Relaxed structures from a DFT study of these cases:
- an O vacancy with added N near the interface of amorphous SiO2 on amorphous InGaZnO4
- an O vacancy near the interface of amorphous SiO2 on amorphous InGaZnO4

They can include metastable forms and reference structures, such as a clean host or a free molecule. Learned potentials proposed many of the starting structures, and made any amorphous part.

A periodic cell (Ga20In20NO149Si35Zn20, charge +1), relaxed in r2SCAN:
245
Lattice="11 0 0 0 11 0 0 0 26.3236" pbc="T T T"
O 6.871 4.584 0.003
Si 9.326 10.132 0.105
O 7.629 10.008 0.169
O 4.717 10.313 0.184
O 6.706 1.933 0.398
O 9.75 0.594 0.51
O 4.64 3.798 0.609
Zn 0.459 5.802 0.61
O 1.558 7.491 0.557
Ga 6.292 0.196 0.745
Zn 8.824 2.196 0.657
O 2.157 2.531 0.776
O 2.048 10.441 0.849
In 5.434 5.841 0.965
O 9.558 6.046 1.038
O 6.687 7.507 1.186
O 10.019 9.069 1.158
In 8.681 7.615 1.949
Ga 0.926 8.786 1.902
Zn 3.036 3.908 1.997
In 1.884 1.039 2.237
O 1.08 4.762 2.239
O 9.082 3.247 2.252
O 6.099 10.847 2.519
Zn 4.619 9.442 2.636
O 4.345 5.445 2.722
O 2.693 8.499 2.847
Ga 10.713 3.646 2.935
O 10.95 7.541 3.129
O 6.055 2.891 3.215
O 0.742 10.306 3.184
O 3.516 10.972 3.332
O 0.519 2.083 3.462
O 3.201 2.591 3.487
Zn 7.907 2.519 3.557
Zn 3.676 7.044 3.735
O 8.2 8.575 3.745
Ga 5.596 4.556 3.824
Zn 0.824 5.966 3.885
Zn 7.419 10.319 3.904
In 5.054 1.246 4.008
O 7.061 5.674 3.986
O 5.147 8.283 4.188
Ga 2.267 9.865 4.176
O 8.605 0.835 4.287
O 10.368 4.598 4.564
In 10.685 0.605 4.724
O 2.437 6.173 4.944
Zn 6.822 7.453 4.851
In 9.99 8.203 4.877
Ga 2.598 2.241 5.195
O 6.154 10.931 5.302
O 1.823 0.589 5.453
O 4.822 4.634 5.5
In 8.406 5.018 5.489
O 7.352 3.183 5.626
O 2.741 9.013 5.717
O 10.8 9.807 5.83
Zn 5.002 9.34 5.922
O 4.311 1.94 5.965
O 8.619 7.042 6.008
O 0.213 6.984 6.197
O 10.15 1.905 6.343
Zn 10.899 3.704 6.319
Ga 3.188 5.009 6.274
In 7.947 1.246 6.383
O 1.913 3.57 6.352
Ga 1.925 7.546 6.517
Ga 5.684 3.516 6.761
O 6.187 7.921 6.85
O 8.336 10.365 7.156
In 2.082 10.494 7.274
O 9.477 4.781 7.393
O 2.996 6.368 7.468
Ga 10.061 6.627 7.627
O 4.299 10.18 7.582
Ga 4.613 0.989 7.675
O 6.229 1.861 7.675
O 6.681 4.907 7.698
Ga 7.563 8.8 7.688
Zn 10.141 9.808 7.694
O 4.077 3.907 7.943
O 1.605 8.618 8.179
O 2.857 1.275 8.322
Zn 10.464 1.679 8.305
Zn 5.715 6.581 8.313
Ga 2.438 3.071 8.439
O 9.198 8.106 8.447
O 0.412 0.025 8.477
O 8.563 2.148 8.541
Ga 8.053 3.992 8.638
O 0.611 3.253 8.829
O 0.356 6.169 8.953
In 2.353 6.983 9.413
O 4.441 7.605 9.429
O 6.898 9.269 9.373
Ga 6.945 1.482 9.556
In 4.846 9.594 9.701
O 5.21 0.7 9.753
Zn 4.878 4.016 9.843
Ga 10.887 4.64 9.841
O 6.695 3.335 9.986
Zn 0.974 9.672 9.98
O 9.033 4.624 10.136
O 3.123 3.053 10.282
O 6.461 6.274 10.426
O 3.628 5.552 10.554
In 8.464 8.936 10.643
O 2.938 10.036 10.633
O 10.152 10.075 10.604
In 3.062 1.07 10.74
O 8.057 0.959 11.056
O 1.417 8.021 11.083
Ga 7.973 5.721 11.273
Ga 4.881 6.741 11.283
O 0.688 4.945 11.467
Ga 10.249 0.647 11.568
O 1.084 0.989 11.586
Zn 2.58 4.327 11.598
O 9.076 7.142 11.629
In 7.775 2.85 11.968
O 4.744 8.476 11.984
O 9.969 2.449 12.223
O 5.643 2.576 12.318
In 0.192 6.901 12.332
O 7.47 9.289 12.498
In 2.715 8.99 12.649
O 7.501 4.743 12.739
O 3.48 1.094 12.852
Zn 7.778 0.173 13.063
O 4.571 5.814 13.113
O 9.778 10.871 13.25
O 5.83 0.095 13.381
Si 4.984 1.509 13.399
Zn 0.513 4.135 13.367
O 2.179 7.044 13.431
Ga 5.729 9.176 13.443
O 2.431 4.404 13.528
Zn 8.447 7.891 13.529
N 10.6 2.476 13.586
In 1.529 1.262 13.718
O 10.29 5.574 13.723
O 10.334 8.298 13.673
O 1.238 10.112 13.783
Si 3.135 5.84 13.946
O 7.965 1.982 13.99
In 5.781 4.164 13.989
Si 10.666 9.802 14.11
O 6.662 7.837 14.429
O 4.049 9.25 14.445
O 4.949 2.406 14.723
Si 9.287 2.449 14.796
Si 9.69 5.429 15.215
O 9.064 3.947 15.383
O 8.591 6.607 15.443
O 6.273 5.34 15.524
O 3.389 5.88 15.536
O 1.891 1.912 15.604
Si 6.947 6.755 15.638
O 10.19 9.965 15.647
O 9.716 1.503 16.029
Si 4.022 9.741 16.02
O 10.947 5.586 16.197
O 5.333 10.664 16.199
O 2.679 10.549 16.387
Si 9.415 0.013 16.612
O 7.818 10.814 16.593
Si 2.347 1.077 16.898
O 4.393 3.882 16.938
Si 3.551 5.238 17.024
O 6.597 7.426 17.058
O 4.19 8.529 17.063
Si 6.403 0.266 17.242
O 6.224 1.873 17.338
O 2.064 4.957 17.622
O 3.649 1.567 17.739
Si 0.531 5.471 17.685
Si 4.862 2.626 17.82
Si 5.209 7.578 17.886
O 1.176 1.095 18.012
O 4.384 6.201 18.026
O 9.943 10.782 18.11
O 0.488 6.964 18.311
O 10.586 4.486 18.55
O 6.234 10.67 18.744
Si 10.941 0.734 18.961
O 10.049 2.031 19.341
O 5.178 3.134 19.335
O 5.678 8.172 19.322
O 2.505 8.053 19.655
Si 10.328 3.534 19.83
Si 1.037 7.368 19.764
Si 5.728 9.693 19.922
O 0.454 0.013 20.303
O 4.191 9.966 20.374
O 3.076 4.155 20.476
O 0.048 8.42 20.489
Si 4.652 3.894 20.643
O 9.095 4.092 20.743
O 1.16 6.029 20.654
O 0.644 3.476 20.757
O 5.305 5.368 20.868
Si 3.24 8.78 20.914
Si 1.703 4.604 21.163
Si 0.553 9.747 21.287
O 6.595 9.854 21.272
O 4.022 7.631 21.76
O 2.075 9.477 21.793
O 4.932 3.018 21.975
Si 5.014 6.397 22.084
Si 8.793 3.973 22.327
O 6.462 6.983 22.467
O 7.496 3.055 22.582
O 10.68 9.994 22.6
O 1.875 4.731 22.758
Si 6.631 10.398 22.819
O 5.969 0.869 22.937
O 8.879 8.088 22.874
Si 6.044 2.469 23.007
O 10.124 3.423 23.061
O 8.534 5.435 23.05
Si 7.849 6.911 23.247
O 8.206 10.632 23.153
O 4.365 5.537 23.33
Si 9.372 9.556 23.4
Si 2.92 5.059 23.929
O 5.967 9.391 23.878
O 5.708 2.955 24.525
Si 10.558 3.452 24.625
O 2.963 3.696 24.827
O 2.394 6.348 24.774
O 0.724 2.361 24.877
O 7.589 6.962 24.862
O 9.728 9.536 24.973
O 2.835 9.096 25.128
O 2.982 0.929 25.19
O 10.906 4.948 25.205
O 9.127 3.202 25.389
Si 2.236 2.379 25.476
In 8.709 5.304 25.667
In 6.198 8.474 25.666
Si 2.765 7.582 25.754
Si 3.131 10.481 25.956
Si 5.925 3.255 26.097
O 4.321 7.311 26.247

A periodic cell (Ga20In20NO149Si35Zn20, charge +2, net moment 1 μB), relaxed in r2SCAN:
245
Lattice="11 0 0 0 11 0 0 0 26.3236" pbc="T T T"
O 6.885 4.544 0.02
Si 9.332 10.105 0.101
O 7.635 9.988 0.179
O 4.683 10.282 0.245
O 6.714 1.901 0.416
O 9.78 0.56 0.512
Zn 8.842 2.155 0.595
O 4.641 3.767 0.591
Zn 0.468 5.787 0.584
O 1.573 7.462 0.555
Ga 6.286 0.162 0.746
O 2.102 2.512 0.745
O 2.001 10.396 0.828
In 5.448 5.814 0.951
O 9.572 6.007 1.055
O 10.024 9.039 1.148
O 6.714 7.47 1.178
Zn 3.03 3.906 1.928
Ga 0.918 8.789 1.874
In 8.698 7.588 1.963
In 1.841 1.022 2.191
O 9.146 3.177 2.212
O 1.094 4.765 2.23
O 6.085 10.858 2.531
Zn 4.574 9.456 2.601
O 4.341 5.454 2.698
Ga 10.738 3.651 2.928
O 2.65 8.51 2.857
O 10.917 7.55 3.117
O 6.082 2.926 3.214
O 0.701 10.337 3.169
O 3.476 10.981 3.294
Zn 7.906 2.465 3.448
O 3.223 2.596 3.392
O 0.599 2.133 3.555
Zn 3.662 7.049 3.703
Ga 5.584 4.581 3.816
O 8.176 8.588 3.751
In 5.014 1.281 3.926
Zn 0.809 5.986 3.863
Zn 7.36 10.32 3.948
O 7.061 5.693 3.967
O 5.131 8.296 4.169
Ga 2.23 9.896 4.171
O 8.561 0.844 4.293
O 10.35 4.603 4.541
In 10.645 0.625 4.724
Zn 6.806 7.463 4.847
O 2.413 6.208 4.929
In 9.968 8.228 4.863
Ga 2.474 2.285 5.048
O 6.066 10.989 5.321
O 1.813 0.598 5.434
In 8.406 5.003 5.431
O 4.803 4.706 5.481
O 7.274 3.217 5.713
O 2.724 9.049 5.717
O 4.251 2.03 5.84
O 10.796 9.829 5.818
Zn 4.954 9.321 5.903
O 8.615 7.03 6.01
O 0.195 7.023 6.169
O 10.085 1.915 6.342
O 1.863 3.593 6.258
Zn 10.866 3.706 6.327
Ga 3.15 5.023 6.255
In 7.876 1.282 6.399
Ga 1.912 7.562 6.479
Ga 5.619 3.551 6.744
O 6.179 7.954 6.857
O 8.296 10.388 7.113
In 2.01 10.515 7.265
Ga 4.525 0.976 7.368
O 9.415 4.787 7.365
O 3.02 6.422 7.437
Ga 9.99 6.666 7.564
O 4.3 10.18 7.588
O 6.083 1.838 7.745
Ga 7.525 8.853 7.729
Zn 10.106 9.839 7.655
O 6.537 4.915 7.782
O 3.978 3.936 7.868
O 2.87 1.258 8.248
O 1.57 8.649 8.181
Zn 10.355 1.688 8.313
Zn 5.622 6.645 8.279
Ga 2.401 3.028 8.397
O 9.185 8.171 8.447
O 0.35 0.055 8.489
O 8.452 2.172 8.541
Ga 7.964 4.011 8.607
O 0.57 3.253 8.737
O 0.321 6.184 8.852
In 2.296 6.983 9.372
O 4.382 7.675 9.446
O 6.9 9.34 9.416
Ga 6.791 1.485 9.599
Zn 4.837 4.113 9.717
Ga 10.802 4.653 9.694
In 4.809 9.652 9.71
O 6.603 3.341 10.043
O 8.953 4.757 10.028
Zn 0.978 9.642 9.966
O 5.158 0.671 10.074
O 3.127 3.054 10.218
O 6.396 6.314 10.405
O 3.574 5.577 10.497
In 8.526 9.128 10.663
O 2.85 10.077 10.703
In 3.155 1.101 10.813
O 10.273 10.226 10.756
O 7.879 0.939 11.076
O 1.421 7.985 11.095
Ga 7.962 5.863 11.187
Ga 4.816 6.786 11.232
O 0.626 4.971 11.319
Zn 2.523 4.314 11.514
Ga 10.506 0.835 11.633
O 9.992 2.635 11.6
O 9.097 7.239 11.612
In 7.918 2.916 11.84
O 1.276 1.33 11.854
O 4.758 8.492 12.024
In 0.206 6.872 12.362
O 5.741 2.623 12.496
O 7.538 9.342 12.54
O 7.58 4.807 12.642
In 2.721 8.946 12.681
Zn 0.093 3.807 12.77
Zn 7.909 0.229 13.015
O 3.657 1.021 12.951
O 4.479 5.745 13.043
O 9.941 0.083 13.307
O 2.28 4.285 13.411
Si 5.125 1.429 13.469
O 2.149 6.973 13.467
Zn 8.511 7.93 13.525
Ga 5.782 9.172 13.473
O 6.005 0.092 13.583
O 10.329 5.414 13.649
O 10.397 8.403 13.629
O 1.34 10.178 13.828
In 1.798 1.333 13.919
O 8.149 2.069 13.9
In 5.902 4.389 13.856
Si 3.032 5.671 13.899
Si 10.756 9.894 14.116
N 10.869 2.488 14.165
O 6.71 7.827 14.438
O 4.081 9.253 14.462
O 5.147 2.544 14.669
Si 9.281 2.468 14.972
Si 9.778 5.404 15.178
O 8.69 6.617 15.355
O 9.055 3.985 15.472
O 6.354 5.345 15.531
O 3.421 5.626 15.465
Si 7.049 6.76 15.644
O 10.243 10.032 15.645
O 2.306 1.889 15.773
O 0.035 5.58 16.147
Si 4.054 9.656 16.06
O 9.521 1.498 16.223
O 5.318 10.641 16.252
O 2.716 10.428 16.534
O 7.815 10.634 16.639
Si 9.395 10.941 16.685
O 4.408 3.698 16.974
Si 3.602 5.09 16.994
O 4.282 8.396 17.023
Si 2.486 0.963 17.078
O 6.717 7.379 17.089
Si 6.428 0.16 17.299
O 6.279 1.776 17.384
O 2.114 4.907 17.62
Si 0.582 5.429 17.657
Si 4.936 2.523 17.941
O 4.492 6.065 17.941
Si 5.29 7.464 17.881
O 1.188 1.047 18.022
O 3.752 1.415 17.991
O 9.967 10.701 18.16
O 0.518 6.917 18.29
O 10.622 4.429 18.491
O 6.269 10.565 18.79
Si 10.958 0.685 18.991
O 10.067 1.99 19.328
O 5.693 8.065 19.333
O 5.293 3.119 19.399
O 2.527 7.993 19.651
Si 10.358 3.501 19.794
Si 1.051 7.324 19.751
Si 5.746 9.582 19.955
O 0.489 10.984 20.329
O 3.116 4.134 20.445
O 4.211 9.884 20.375
O 0.065 8.387 20.467
O 1.163 5.983 20.638
O 0.682 3.436 20.714
Si 4.686 3.876 20.679
O 9.123 4.066 20.697
O 5.342 5.344 20.906
Si 3.246 8.714 20.922
Si 1.734 4.565 21.137
Si 0.57 9.699 21.294
O 6.602 9.752 21.307
O 4.016 7.574 21.784
O 2.086 9.418 21.798
O 4.915 2.998 22.015
Si 5.03 6.366 22.122
Si 8.8 3.948 22.279
O 7.502 3.029 22.534
O 6.46 6.987 22.507
O 10.695 9.95 22.603
O 1.913 4.693 22.732
Si 6.641 10.361 22.829
O 5.986 0.837 22.896
O 8.893 8.057 22.867
Si 6.064 2.435 23
O 10.133 3.406 23.017
O 8.535 5.408 22.995
Si 7.871 6.876 23.24
O 8.217 10.6 23.15
O 4.391 5.499 23.365
Si 9.382 9.523 23.397
Si 2.934 5.016 23.927
O 5.965 9.399 23.924
O 5.752 2.905 24.528
Si 10.555 3.424 24.583
O 0.714 2.323 24.826
O 2.965 3.647 24.813
O 2.398 6.299 24.779
O 7.628 6.915 24.86
O 9.727 9.504 24.972
O 2.845 9.057 25.121
O 2.972 0.887 25.194
O 10.902 4.911 25.191
O 9.117 3.168 25.337
Si 2.216 2.338 25.447
In 8.723 5.266 25.683
Si 2.777 7.543 25.746
In 6.235 8.425 25.664
Si 3.115 10.439 25.957
Si 5.938 3.219 26.099
O 4.338 7.28 26.234

A periodic cell (Ga20In20NO149Si35Zn20, charge +2, net moment 1 μB), relaxed in r2SCAN:
245
Lattice="11 0 0 0 11 0 0 0 26.3236" pbc="T T T"
Si 9.325 10.088 0.136
O 4.749 10.275 0.068
O 7.634 9.974 0.214
O 6.73 1.888 0.406
O 9.791 0.548 0.502
O 1.561 7.466 0.505
Zn 8.848 2.142 0.569
O 4.652 3.744 0.563
Zn 0.463 5.78 0.569
Ga 6.272 0.155 0.723
O 2.155 2.498 0.719
O 2.093 10.406 0.802
In 5.41 5.793 0.908
O 9.559 6.006 1.002
O 6.643 7.466 1.148
O 10.011 9.027 1.185
Zn 3.01 3.876 1.943
In 8.63 7.562 1.877
Ga 0.92 8.726 1.87
In 1.874 0.996 2.17
O 9.081 3.219 2.16
O 1.073 4.731 2.19
O 6.019 10.796 2.491
O 4.298 5.415 2.662
Zn 4.58 9.388 2.667
O 2.703 8.46 2.825
Ga 10.706 3.616 2.858
O 10.975 7.482 3.078
O 0.715 10.259 3.128
O 6.005 2.853 3.169
O 3.474 10.937 3.334
O 0.509 2.054 3.4
O 3.156 2.549 3.419
Zn 7.854 2.478 3.395
Zn 3.657 6.993 3.726
O 8.148 8.543 3.657
Ga 5.539 4.52 3.77
Zn 7.385 10.284 3.825
O 7 5.639 3.898
Zn 0.815 5.914 3.862
In 5.007 1.218 3.977
Ga 2.22 9.834 4.146
O 8.536 0.833 4.187
O 5.122 8.236 4.25
O 10.356 4.535 4.501
In 10.613 0.602 4.627
Zn 6.823 7.417 4.836
In 9.948 8.166 4.758
O 2.41 6.135 4.931
Ga 2.478 2.199 5.102
In 8.395 4.948 5.336
O 6.168 10.915 5.274
O 1.7 0.548 5.421
O 4.746 4.583 5.44
O 7.276 3.179 5.6
O 2.606 9.002 5.705
O 10.485 9.848 5.747
O 4.179 1.872 5.873
O 8.576 6.959 5.853
Zn 5.025 9.318 5.936
O 0.167 7.002 6.095
In 7.873 1.218 6.288
O 10.059 1.851 6.294
O 1.829 3.53 6.296
Zn 10.817 3.646 6.299
Ga 3.13 4.966 6.264
Ga 1.874 7.505 6.495
Ga 5.641 3.534 6.709
O 6.203 7.974 6.952
O 9.403 4.786 7.31
In 1.953 10.468 7.255
Ga 4.467 0.964 7.54
O 2.957 6.349 7.453
Ga 9.959 6.649 7.476
O 4.221 10.142 7.534
O 6.09 1.836 7.556
Zn 9.99 9.836 7.604
O 8.116 10.57 7.559
O 6.55 4.936 7.672
O 3.967 3.87 7.874
Ga 7.495 8.858 7.9
O 1.541 8.607 8.174
O 2.737 1.239 8.258
Zn 10.307 1.635 8.295
Zn 5.66 6.616 8.329
O 9.188 8.143 8.289
Ga 2.319 3.029 8.36
O 8.456 2.244 8.458
Ga 7.955 4.054 8.549
O 0.263 10.972 8.49
O 0.496 3.219 8.763
O 0.29 6.177 8.79
Ga 6.809 1.469 9.305
In 2.238 6.962 9.389
O 4.335 7.608 9.455
O 5.056 0.672 9.647
Ga 10.749 4.682 9.646
O 6.845 9.106 9.629
Zn 4.766 4.124 9.735
In 4.748 9.583 9.659
O 6.531 3.297 9.869
O 8.913 4.712 10.032
Zn 0.852 9.637 9.977
O 3.011 3.044 10.225
O 6.31 6.148 10.424
O 3.486 5.549 10.552
In 3.213 1.104 10.704
O 2.763 10.127 10.656
O 7.65 0.79 10.805
In 8.357 9.804 10.852
O 10.359 10.418 11.032
O 1.337 7.986 11.091
Ga 7.92 5.817 11.24
O 0.54 4.943 11.308
Ga 4.774 6.741 11.263
Zn 2.389 4.295 11.545
In 7.685 2.774 11.645
O 9.048 7.171 11.71
O 4.694 8.502 11.989
O 9.629 2.394 12.055
Ga 10.631 0.848 12.178
O 5.727 2.505 12.373
In 0.126 6.831 12.375
O 1.083 1.983 12.524
O 7.516 4.638 12.61
Zn 10.892 3.678 12.678
In 2.653 8.973 12.656
O 7.536 9.454 12.749
O 3.582 0.929 12.777
O 4.514 5.747 13.06
Si 5.022 1.426 13.372
O 2.144 6.933 13.425
O 2.393 4.261 13.502
Zn 8.469 7.879 13.468
Ga 5.719 9.133 13.457
O 5.887 0.091 13.623
O 9.786 10.937 13.626
Zn 7.828 0.179 13.716
O 10.359 5.253 13.718
O 1.263 10.137 13.674
In 5.805 4.175 13.822
O 10.369 8.28 13.799
Si 3.089 5.713 13.922
In 2.381 2.16 14.176
Si 10.807 9.769 14.232
O 6.604 7.662 14.285
O 7.806 2.053 14.36
O 4.083 9.22 14.484
O 4.594 2.444 14.573
N 10.631 1.853 15.011
Si 9.035 2.583 15.166
Si 9.782 5.447 15.215
O 8.625 6.591 15.302
O 6.356 5.188 15.459
O 3.442 5.69 15.499
Si 6.963 6.647 15.52
O 9.059 4.058 15.708
O 10.487 9.93 15.843
Si 4.108 9.713 16.045
O 2.052 2.139 16.139
O 0.017 5.737 16.18
O 5.486 10.554 16.248
O 9.843 1.501 16.261
O 2.834 10.636 16.404
O 7.987 10.812 16.551
Si 9.58 10.83 16.789
O 6.619 7.361 16.924
O 4.408 3.752 17.031
Si 3.602 5.142 17.027
O 4.216 8.493 17.085
Si 2.516 1.034 17.2
Si 6.537 0.208 17.262
O 6.331 1.819 17.314
O 2.102 4.981 17.63
Si 0.589 5.55 17.674
Si 5.277 7.52 17.834
Si 5.002 2.567 17.938
O 3.85 1.431 18.043
O 4.473 6.132 17.969
O 1.33 0.822 18.272
O 0.572 7.035 18.317
O 9.978 10.719 18.314
O 10.608 4.556 18.494
O 6.481 10.61 18.753
Si 10.996 0.702 19.149
O 5.82 8.115 19.245
O 10.145 2.073 19.252
O 5.427 3.139 19.389
O 2.631 8.105 19.629
Si 10.386 3.584 19.771
Si 1.177 7.404 19.761
Si 5.905 9.614 19.898
O 4.376 9.95 20.318
O 3.177 4.046 20.382
O 0.208 8.44 20.536
O 0.331 0.079 20.578
O 1.347 6.029 20.58
O 0.717 3.504 20.666
Si 4.753 3.869 20.658
O 9.15 4.101 20.693
O 5.328 5.368 20.878
Si 3.375 8.82 20.888
Si 1.829 4.577 21.079
O 6.766 9.754 21.244
Si 0.669 9.736 21.41
O 4.105 7.653 21.753
O 2.244 9.583 21.753
O 4.982 2.996 21.996
Si 5.068 6.4 22.097
Si 8.848 3.963 22.282
O 6.525 6.97 22.446
O 7.554 3.043 22.524
O 1.99 4.688 22.671
O 6.109 0.825 22.839
O 10.893 9.805 22.798
Si 6.798 10.362 22.771
O 8.949 8.039 22.866
Si 6.127 2.422 22.981
O 10.188 3.409 22.992
O 8.579 5.407 23.028
O 8.381 10.608 23.072
Si 7.901 6.883 23.242
O 4.423 5.55 23.347
Si 9.468 9.478 23.437
O 6.137 9.377 23.846
Si 2.965 5.038 23.895
O 5.783 2.866 24.506
Si 10.588 3.416 24.567
O 2.381 6.322 24.711
O 0.753 2.325 24.808
O 2.991 3.675 24.787
O 7.618 6.921 24.851
O 9.691 9.44 25.025
O 3.003 0.903 25.13
O 2.837 9.067 25.062
O 10.919 4.903 25.174
O 9.143 3.145 25.302
Si 2.258 2.35 25.42
In 8.723 5.243 25.634
In 6.204 8.447 25.636
Si 2.762 7.556 25.693
Si 3.151 10.451 25.888
Si 5.954 3.202 26.078
O 4.318 7.272 26.175
O 6.887 4.538 26.305

A periodic cell (Ga20In20NO149Si35Zn20, charge +3), relaxed in r2SCAN:
245
Lattice="11 0 0 0 11 0 0 0 26.3236" pbc="T T T"
O 4.771 10.291 0.049
Si 9.353 10.117 0.11
O 7.662 9.985 0.217
O 6.751 1.906 0.414
O 9.822 0.573 0.489
Zn 8.879 2.162 0.539
Zn 0.483 5.797 0.507
O 1.578 7.489 0.504
O 4.669 3.755 0.572
Ga 6.297 0.168 0.713
O 2.151 2.509 0.704
O 2.124 10.408 0.809
In 5.421 5.809 0.888
O 9.58 6.051 0.93
O 6.609 7.512 1.146
O 10.061 9.059 1.153
In 8.628 7.609 1.752
Ga 0.943 8.758 1.842
Zn 3.036 3.881 1.914
O 9.145 3.282 2.099
In 1.923 1.013 2.16
O 1.112 4.764 2.15
O 6.038 10.795 2.484
O 4.31 5.437 2.659
Zn 4.618 9.385 2.663
Ga 10.757 3.646 2.829
O 2.766 8.468 2.818
O 0.04 7.539 3.098
O 0.747 10.277 3.131
O 6.02 2.851 3.164
Zn 7.882 2.584 3.307
O 0.566 2.093 3.399
O 3.188 2.555 3.401
O 3.51 10.941 3.352
O 8.18 8.585 3.525
Ga 5.552 4.521 3.74
Zn 3.68 6.997 3.737
Zn 7.498 10.348 3.745
O 7.045 5.598 3.782
Zn 0.874 5.948 3.783
In 5.057 1.208 3.972
O 8.571 0.944 4.087
Ga 2.258 9.824 4.127
O 5.154 8.239 4.301
O 10.408 4.589 4.473
In 10.633 0.625 4.565
Zn 6.881 7.415 4.579
In 9.922 8.182 4.731
O 2.416 6.14 4.951
Ga 2.482 2.171 5.07
In 8.44 5.014 5.306
O 6.313 10.928 5.268
O 1.674 0.533 5.434
O 4.8 4.594 5.434
O 7.356 3.246 5.582
O 2.514 8.998 5.705
O 10.008 9.978 5.682
O 4.178 1.812 5.832
O 8.48 7.021 5.758
Zn 5.253 9.322 5.967
In 7.952 1.241 6.193
O 10.106 1.894 6.241
Zn 10.855 3.697 6.236
O 0.128 7.109 6.153
O 1.869 3.505 6.299
Ga 3.174 4.941 6.26
Ga 1.886 7.469 6.473
Ga 5.753 3.59 6.699
O 6.26 8.117 7.213
O 9.46 4.869 7.32
In 2.072 10.469 7.257
Ga 4.58 0.973 7.484
O 6.178 1.877 7.474
O 2.908 6.301 7.466
O 4.284 10.15 7.478
Ga 10.031 6.689 7.577
Zn 10.007 9.934 7.576
O 6.629 4.974 7.692
O 4.033 3.873 7.842
O 7.992 10.794 7.868
Ga 7.572 8.963 8.114
Zn 10.438 1.697 8.224
O 1.622 8.614 8.216
O 2.867 1.232 8.29
Ga 2.404 3.022 8.349
O 9.274 8.243 8.28
O 8.606 2.312 8.414
Zn 5.795 6.62 8.386
O 0.333 10.998 8.428
Ga 8.03 4.069 8.559
O 0.603 3.242 8.816
O 0.297 6.214 8.932
Ga 7.111 1.261 9.102
In 2.316 6.954 9.401
O 4.416 7.574 9.482
O 5.279 0.593 9.59
In 4.862 9.534 9.593
Zn 4.86 4.103 9.683
Ga 10.826 4.66 9.741
O 6.588 3.221 9.755
O 6.978 9.1 9.872
Zn 0.94 9.589 9.883
O 8.979 4.641 10.111
O 3.146 3.018 10.219
O 3.556 5.537 10.543
O 6.383 6.081 10.473
In 3.432 1.069 10.606
O 2.861 10.109 10.627
O 7.922 0.877 10.778
O 10.508 10.319 11.044
O 1.411 7.991 11.12
In 8.45 9.859 11.106
Ga 7.989 5.767 11.307
Ga 4.847 6.692 11.293
O 0.605 4.909 11.417
Zn 2.482 4.271 11.486
In 7.517 2.737 11.551
O 9.054 7.167 11.788
O 4.765 8.434 12.025
Ga 0.187 0.408 12.328
O 1.137 1.938 12.449
O 5.632 2.456 12.352
In 0.144 6.891 12.376
O 9.471 2.503 12.648
O 7.54 4.518 12.621
In 2.73 8.952 12.623
O 3.595 0.806 12.736
O 7.645 9.466 12.989
Zn 0.412 3.928 13.127
O 4.538 5.605 13.083
Si 5.014 1.333 13.358
O 2.19 6.902 13.411
O 2.365 4.221 13.515
Ga 5.743 9.087 13.502
O 5.899 0.027 13.597
O 9.83 0.03 13.645
Zn 8.493 7.812 13.589
O 1.183 10.204 13.573
N 9.955 2.741 13.752
O 10.304 5.425 13.764
In 5.866 4.041 13.927
Si 3.123 5.687 13.932
O 10.404 8.313 13.868
Zn 7.803 0.163 14.092
In 2.454 2.044 14.136
O 6.532 7.565 14.28
Si 10.749 9.807 14.327
O 4.024 9.19 14.46
O 7.534 2.108 14.565
O 4.562 2.328 14.576
Si 8.882 2.591 15.253
Si 9.742 5.503 15.281
O 8.572 6.64 15.377
O 6.362 5.136 15.516
O 3.412 5.676 15.51
Si 6.899 6.623 15.564
O 9.048 4.098 15.729
O 10.444 10.029 15.901
O 1.783 1.99 15.997
Si 4.005 9.667 16.036
O 9.66 1.568 16.215
O 0.004 5.773 16.206
O 5.372 10.521 16.218
O 2.709 10.575 16.351
O 7.873 10.771 16.394
Si 9.47 0.023 16.741
O 6.52 7.361 16.935
O 4.343 3.718 16.98
Si 3.548 5.112 17.038
Si 2.337 0.979 17.13
O 4.118 8.454 17.079
Si 6.457 0.162 17.209
O 6.208 1.76 17.31
O 2.049 4.922 17.624
Si 0.564 5.561 17.702
O 3.675 1.431 17.937
Si 4.878 2.517 17.913
Si 5.184 7.502 17.856
O 4.407 6.097 17.987
O 1.171 0.784 18.215
O 0.611 7.052 18.313
O 9.761 10.823 18.291
O 10.546 4.61 18.517
O 6.469 10.536 18.684
Si 10.847 0.725 19.128
O 10.067 2.128 19.274
O 5.737 8.094 19.259
O 5.297 3.09 19.364
O 2.639 8.129 19.63
Si 10.319 3.631 19.789
Si 1.188 7.423 19.765
Si 5.888 9.604 19.881
O 4.374 9.988 20.314
O 3.11 4.015 20.404
O 0.224 0.083 20.539
O 0.2 8.451 20.519
O 1.355 6.052 20.59
O 0.649 3.544 20.678
Si 4.69 3.858 20.65
O 9.089 4.165 20.71
O 5.251 5.371 20.841
Si 3.365 8.864 20.889
Si 1.781 4.587 21.098
O 6.769 9.758 21.21
Si 0.635 9.765 21.377
O 2.218 9.65 21.711
O 4.093 7.695 21.76
O 4.966 3.008 21.993
Si 5.033 6.41 22.067
Si 8.819 3.984 22.298
O 6.51 6.938 22.408
O 7.532 3.059 22.54
O 1.941 4.693 22.69
Si 6.789 10.37 22.738
O 6.093 0.829 22.808
O 10.879 9.81 22.777
O 8.921 8.047 22.858
Si 6.106 2.424 22.975
O 10.173 3.418 22.97
O 8.369 10.621 23.05
O 8.562 5.414 23.089
Si 7.866 6.9 23.242
O 4.389 5.564 23.322
Si 9.454 9.488 23.413
O 6.129 9.377 23.808
Si 2.942 5.05 23.89
O 5.763 2.845 24.51
Si 10.594 3.416 24.538
O 2.365 6.334 24.713
O 0.759 2.325 24.78
O 2.993 3.69 24.789
O 7.578 6.952 24.85
O 9.69 9.46 25
O 3.009 0.913 25.128
O 10.933 4.9 25.145
O 2.849 9.082 25.051
O 9.147 3.152 25.271
Si 2.259 2.36 25.404
In 8.727 5.251 25.579
In 6.176 8.475 25.611
Si 2.768 7.57 25.68
Si 3.168 10.462 25.878
Si 5.963 3.209 26.071
O 4.322 7.278 26.151
O 6.893 4.551 26.279
